Relaxed structures: In0.5Al0.5As/In0.6875Al0.3125As on InAs(001)

Each layer is strained to the substrate's lattice, and an alloy is one quasirandom cell.

A superlattice of the two layers (Al18As48In30), relaxed in r2SCAN:
96
Lattice="8.6069 0 0 0 8.6069 0 0 0 34.2851" pbc="T T T"
Al 8.593 4.316 0.623
Al 4.314 4.314 0.654
Al 4.315 8.591 0.695
In 8.589 8.593 0.713
As 2.146 4.298 1.895
As 2.266 0.005 2.05
As 6.458 4.395 1.965
As 6.333 8.515 2.118
Al 6.423 6.412 3.438
In 2.192 2.199 3.491
In 6.42 2.195 3.476
In 2.19 6.408 3.476
As 8.491 6.449 4.798
As 8.605 2.148 4.932
As 4.429 6.333 4.917
As 4.31 2.258 5.052
Al 4.341 4.336 6.38
In 8.564 4.34 6.375
In 4.345 8.561 6.385
In 8.563 8.561 6.378
As 2.258 4.42 7.717
As 6.342 4.305 7.842
As 2.148 8.497 7.845
As 6.458 -0.001 7.97
In 2.189 2.196 9.177
Al 6.425 2.193 9.192
Al 2.185 6.415 9.166
Al 6.425 6.416 9.181
As 0.001 6.32 10.408
As 8.5 2.28 10.529
As 4.305 6.445 10.521
As 4.419 2.16 10.641
In 8.567 8.567 11.823
Al 4.335 4.339 11.888
Al 8.571 4.341 11.9
Al 4.339 8.57 11.861
As 2.245 -0.001 13.146
As 2.163 4.309 13.13
As 6.437 4.425 13.259
As 6.358 8.491 13.28
In 2.193 2.148 14.651
In 6.418 2.149 14.665
In 2.191 6.464 14.663
Al 6.421 6.466 14.7
As 8.516 6.473 16.029
As 0.007 2.139 16.102
As 4.3 2.058 16.223
As 4.399 6.551 16.15
In 4.316 4.323 17.59
In 8.594 4.323 17.551
Al 4.317 8.594 17.584
In 8.595 8.591 17.607
As 6.337 0.011 19.021
As 2.27 8.592 18.999
As 2.143 4.319 19.051
As 6.465 4.291 19.073
In 2.192 2.15 20.541
In 6.418 6.458 20.532
In 6.417 2.148 20.58
In 2.194 6.459 20.565
As 0.01 2.143 22.028
As 8.592 6.466 21.995
As 4.294 2.256 22.147
As 4.325 6.351 22.115
Al 4.319 4.322 23.534
In 8.584 4.322 23.525
In 4.324 8.591 23.522
In 8.583 8.591 23.52
As 2.259 4.408 24.916
As 6.34 4.304 25.004
As 2.149 8.505 24.977
As 6.455 0.002 25.066
In 2.188 2.159 26.327
Al 6.42 2.153 26.332
Al 2.185 6.454 26.323
Al 6.423 6.455 26.328
As 8.505 2.171 27.648
As 0.001 6.434 27.561
As 4.303 6.56 27.676
As 4.408 2.048 27.764
In 4.32 4.324 29.115
In 8.588 4.326 29.144
Al 4.321 8.589 29.141
In 8.591 8.585 29.107
As 2.247 0.009 30.524
As 2.166 4.293 30.605
As 6.438 4.319 30.64
As 6.36 8.586 30.555
In 2.192 2.136 32.113
In 6.419 2.134 32.089
In 2.191 6.469 32.072
In 6.417 6.47 32.122
As 8.594 2.222 33.577
As 0.012 6.382 33.554
As 4.321 2.137 33.694
As 4.29 6.466 33.673
